Relaxed surfaces of MoWS2Se2 (Pmma)

Miller indices refer to the conventional cell with roughly a = 12.8 Å, b = 3.2 Å, c = 5.6 Å. A slab's termination, or an adsorbate's site, needn't be the most stable one. Unless it was free, the lattice is the bulk crystal's, which may come from another functional.

A (100) slab (2 Mo, 4 S, 4 Se and 2 W atoms), relaxed in r2SCAN+rVV10:
12
Lattice="3.2345 0 0 0 5.6013 0 0 0 24.5194" pbc="T T F"
Se 1.617 0.97 7.367
S 0 3.782 7.505
Mo 0 1.934 9.044
W 1.617 4.683 9.047
S 0 3.779 10.59
Se 1.617 0.974 10.724
Se 1.617 4.628 13.795
S 0 1.822 13.929
W 1.617 0.918 15.472
Mo 0 3.668 15.475
S 0 1.819 17.015
Se 1.617 4.631 17.153
